Relaxed surfaces of Rb6MnInO6 (P21)

Miller indices refer to the conventional cell with roughly a = 7.2 Å, b = 11.9 Å, c = 7.0 Å, beta = 99.1°. A slab's termination, or an adsorbate's site, needn't be the most stable one. Unless it was free, the lattice is the bulk crystal's, which may come from another functional.

A (11-1) slab (6 In, 6 Mn, 36 O and 36 Rb atoms), relaxed in r2SCAN with the first 28 atoms held:
84
Lattice="9.2476 0 0 -4.468 13.0522 0 0 0 29.0822" pbc="T T F"
Rb 0.879 0.606 12.888
Rb 6.02 0.908 12.889
Rb 3.391 10.679 13.004
Rb 1.037 4.474 13.098
O -1.114 10.019 13.144
Rb 3.589 6.955 13.275
O 8.296 2.502 13.452
Rb -1.552 7.153 13.503
O 5.474 4.819 13.685
O 3.01 2.357 13.775
O 1.458 8.771 14.02
O 5.42 8.622 14.341
Mn 4.137 3.615 14.491
In 7.107 3.772 14.517
Mn 0.331 10.136 14.503
In -2.639 10.257 14.605
O 1.5 11.488 14.931
O -3.828 11.871 15.007
O 2.968 4.823 15.235
O 5.582 2.51 15.292
Rb 3.649 0.206 15.511
O -0.951 5.131 15.475
Rb 7.726 0.342 15.844
Rb 1.077 2.836 15.883
O -1.006 10.313 15.941
Rb 1.21 6.76 16.08
Rb 3.431 9.643 16.065
Rb 5.287 6.419 16.195
Rb 5.865 2.903 7.975
Rb 1.172 3.248 8.083
Rb 5.854 6.504 8.096
Rb -1.121 12.826 8.155
Rb -0.785 9.198 8.323
O 3.695 12.233 8.289
Rb 3.171 9.519 8.481
O 3.813 4.577 8.573
O 1.004 7.106 8.779
O -1.469 4.589 8.919
O -2.929 11.077 9.156
Mn -0.336 5.912 9.535
In 2.65 6.006 9.489
O 0.9 10.888 9.558
Mn -4.128 12.421 9.559
In 2.144 12.516 9.657
O 1.496 0.776 9.946
O 5.43 1.118 9.968
O -1.556 7.163 10.124
O 1.085 4.813 10.347
O 3.904 7.326 10.426
Rb 8.366 2.426 10.656
Rb 3.278 2.637 10.855
Rb 5.845 5.152 10.994
O 3.769 12.609 11.035
Rb 5.968 9.052 11.078
Rb -1.041 11.95 11.227
Rb 0.826 8.666 11.272
Rb -1.429 8.391 17.815
Rb -3.276 11.721 17.775
Rb 0.928 11.344 17.867
Rb 5.503 2.215 17.988
O 3.171 7.696 18.096
Rb -1.138 4.754 18.292
O 3.565 0.181 18.463
Rb 2.886 4.931 18.454
O 0.738 2.569 18.638
O 7.442 0.112 18.82
O 5.837 6.53 18.956
Mn 4.705 7.969 19.338
Mn 8.615 1.386 19.44
In 2.351 1.472 19.471
O 5.913 9.365 19.55
O 0.647 6.245 19.723
In 1.746 7.985 19.721
O 0.346 9.479 19.813
O 7.437 2.671 20.074
O 0.782 0.258 20.197
O 3.546 2.843 20.406
Rb 3.864 11.03 20.63
Rb -1.591 11.185 20.594
O 3.512 8.33 20.768
Rb 5.607 0.805 20.853
Rb 5.499 4.553 20.919
Rb -1.527 7.63 20.934
Rb 0.811 3.94 21.155

A (10-1) slab (4 In, 4 Mn, 24 O and 24 Rb atoms), relaxed in r2SCAN:
56
Lattice="9.2476 0 0 0 11.8691 0 0 0 27.2109" pbc="T T F"
Rb 3.292 11.778 8.107
O 8.242 11.033 8.632
Rb 8.2 2.848 9.002
O 5.418 1.594 9.285
Rb 3.455 3.332 9.415
O 1.53 1.381 9.582
In 6.62 11.848 9.649
Mn 0.376 11.788 9.715
Rb 3.701 8.471 9.773
Rb 7.605 8.646 9.778
O 1.611 10.422 9.867
O 5.456 10.35 10.396
Rb 1.091 6.088 10.635
O 8.221 0.756 10.856
O 5.461 6.701 10.94
O 8.288 4.419 11.307
Rb 3.467 0.148 11.389
Rb 6.119 2.674 11.847
O 3.009 4.423 11.977
In 7.135 5.966 11.984
Rb 0.825 2.485 12.055
Mn 4.172 5.848 12.118
O 2.981 7.248 12.321
O 8.411 7.51 12.425
Rb 1.225 9.362 12.381
Rb 5.288 9.032 12.789
O 5.636 5.104 13.226
Rb 7.791 11.641 13.365
Rb 1.145 5.706 13.848
O 3.299 11.04 13.987
Rb 3.648 3.097 14.422
O 0.525 1.576 14.789
Rb 7.71 3.427 14.832
O 5.955 1.313 14.892
Mn 4.763 11.783 15.095
In 1.8 0.032 15.23
Rb 8.111 8.42 15.158
O 5.926 10.357 15.236
Rb 2.817 8.609 15.365
Rb 5.469 6.083 15.824
O 0.648 10.354 15.905
O 3.474 0.765 16.274
O 0.715 6.691 16.357
Rb 7.845 0.153 16.578
O 3.48 4.416 16.814
O 7.324 4.488 17.347
Rb 5.234 2.536 17.44
Rb 1.331 2.711 17.435
Mn 8.559 5.854 17.498
In 2.316 5.914 17.563
O 7.405 7.315 17.631
Rb 5.481 9.266 17.799
O 3.517 7.528 17.928
Rb 0.737 8.783 18.211
O 0.694 5.098 18.58
Rb 5.643 5.844 19.105

A (11-1) slab (6 In, 6 Mn, 36 O and 36 Rb atoms, net moment 1.9 μB), relaxed in r2SCAN with the first 34 atoms held:
84
Lattice="9.2476 0 0 -4.468 13.0522 0 0 0 30.5986" pbc="T T F"
Rb -1.521 11.136 12.537
Rb 5.545 0.577 12.576
O 3.462 8.054 12.634
Rb 5.678 4.501 12.773
Rb -1.348 7.384 12.758
Rb 0.508 4.161 12.888
Rb 5.347 9.141 14.518
Rb 1.24 9.443 14.52
Rb 3.079 6.162 14.634
Rb -3.743 13.009 14.728
O -1.426 5.501 14.774
Rb 3.278 2.437 14.906
Rb 7.384 2.636 15.134
O 3.516 11.037 15.083
O 5.162 0.301 15.315
O -1.77 10.892 15.405
O 1.147 4.253 15.651
O 5.108 4.104 15.972
Mn 0.019 5.618 16.134
Mn -0.642 12.15 16.122
In 2.328 12.306 16.148
In 6.297 5.74 16.236
O 1.188 6.97 16.561
O 5.108 7.353 16.637
O 2.657 0.305 16.866
O 0.803 11.045 16.923
O 7.985 0.613 17.106
Rb -1.131 8.74 17.142
Rb 2.947 8.877 17.474
Rb -3.703 11.37 17.514
O -1.317 5.795 17.572
Rb 0.898 2.243 17.711
Rb 3.12 5.125 17.695
Rb 4.976 1.902 17.825
Rb 4.899 7.004 7.944
Rb 1.099 11.457 9.565
Rb -3.564 11.942 9.576
Rb 5.568 1.986 9.674
Rb -1.311 8.462 9.765
Rb -1.09 4.675 9.865
O 3.367 7.716 9.88
Rb 2.698 4.843 10.185
O 3.54 0.063 10.287
O 0.731 2.595 10.449
O 7.494 0.087 10.535
O 5.987 6.629 10.516
Mn 8.614 1.406 11.174
In 2.362 1.478 11.19
O 0.598 6.359 11.168
Mn 4.807 7.884 11.192
In 1.831 7.988 11.274
O 5.975 9.236 11.633
O 0.672 9.65 11.587
O 7.389 2.66 11.749
O 0.771 0.288 11.985
O 3.578 2.842 12.114
Rb 3.64 10.97 12.252
Rb 5.563 7.19 19.446
Rb 7.582 4.004 19.568
Rb 0.609 6.877 19.561
Rb 0.529 10.785 19.625
Rb 7.854 0.238 19.887
O -1.359 8.623 20.11
O 3.214 4.311 20.186
O 5.159 11.111 20.284
O 2.603 8.671 20.4
O 0.284 2.276 20.695
O 5.693 2.252 20.695
In -2.518 9.979 21.133
Mn 3.75 9.968 21.054
Mn 4.525 3.476 21.217
In 1.552 3.7 21.38
O 2.518 11.249 21.544
O 5.65 4.764 21.657
O 5.128 8.767 21.805
O 0.364 5.238 21.984
Rb 1.332 0.085 22.072
Rb 3.381 6.604 22.149
O -1.2 11.207 22.091
Rb 5.059 0.082 22.414
O 3.309 2.872 22.373
Rb -1.914 6.807 22.399
Rb 0.819 9.37 22.526
Rb 7.656 3.149 22.704

A (100) slab (4 In, 4 Mn, 24 O and 24 Rb atoms), relaxed in r2SCAN with the first 23 atoms held:
56
Lattice="7.0317 0 0 0 11.8691 0 0 0 30.144" pbc="T T F"
Rb 0.825 0.229 12.448
In 6.467 5.881 12.617
O 3.714 1.543 12.698
O 3.137 10.181 13.172
O 0.427 4.246 13.341
O 6.883 7.478 13.815
In 4.129 11.815 13.895
Rb 2.74 6.163 14.065
O 6.087 11.209 14.399
Rb 5.043 3.227 14.551
Rb 1.702 2.513 15.091
Rb 1.227 9.437 15.053
Rb 4.958 8.71 15.57
O 4.148 0.771 15.854
Rb 0.232 5.832 16.076
Mn 5.984 0.099 16.215
O 2.848 4.626 16.425
O 2.641 7.476 16.649
O 6.799 1.541 17.005
O 6.592 10.561 17.229
Mn 3.457 6.034 17.438
Rb 2.177 11.767 17.577
O 5.292 6.706 17.799
Rb 3.373 2.279 8.144
Rb 5.614 9.022 8.537
O 5.237 0.228 8.672
Rb 1.635 6.179 8.769
Mn 6.918 0.194 9.291
O 3.751 4.689 9.412
O 1.15 1.406 9.744
O 3.737 7.582 9.78
O 0.28 10.556 10.166
Mn 4.578 6.039 10.328
Rb 3.221 11.444 10.378
O 6.459 6.627 10.608
Rb 5.647 2.897 10.971
Rb 1.697 8.482 11.428
Rb 2.289 3.487 11.453
Rb 5.435 9.093 12.013
O 4.529 5.234 12.144
Rb 4.562 2.811 18.053
Rb 1.313 3.423 18.623
Rb 0.704 8.411 18.594
Rb 4.343 8.973 19.098
O 3.296 5.411 19.322
Rb 6.807 0.404 19.663
In 5.31 5.866 19.775
O 2.725 1.484 19.929
O 6.296 4.135 20.202
O 1.862 10.205 20.37
O 6.1 7.443 20.798
In 3.138 11.637 20.91
Rb 1.297 5.787 21.251
Rb 4.584 2.721 21.67
O 4.974 11.655 21.66
Rb 6.718 9.608 22.154

A (010) slab (2 In, 2 Mn, 12 O and 12 Rb atoms), relaxed in r2SCAN with the first 9 atoms held:
28
Lattice="7.0317 0 0 -1.1558 7.1408 0 0 0 28.4836" pbc="T T F"
O 4.004 6.739 12.486
O 1.583 3.655 12.865
Rb 3.493 1.774 13.609
Rb 6.199 4.865 13.885
Rb 6.794 1.256 14.337
Rb 2.858 5.405 14.599
O 2.079 0.178 15.571
O 4.869 3.012 15.568
O 5.304 6.168 16.341
Rb -0.767 6.388 8.385
Rb 5.798 2.347 8.468
O 3.975 7.007 9.657
O -0.001 4.4 9.785
O 0.525 1.153 10.352
Rb 4.044 4.43 10.935
Rb 1.481 6.578 10.983
Mn 5.84 0.616 11.151
In 0.499 3.074 11.248
O 5.637 2.357 11.92
Rb 1.873 2.715 16.792
Mn 0.099 6.493 16.983
Rb 4.566 0.746 17.195
In 5.16 4.228 17.205
O 0.143 4.679 17.635
O 2.092 0.241 18.357
O 3.808 3.699 18.636
Rb 1.708 5.181 19.631
Rb 2.985 1.849 20.201
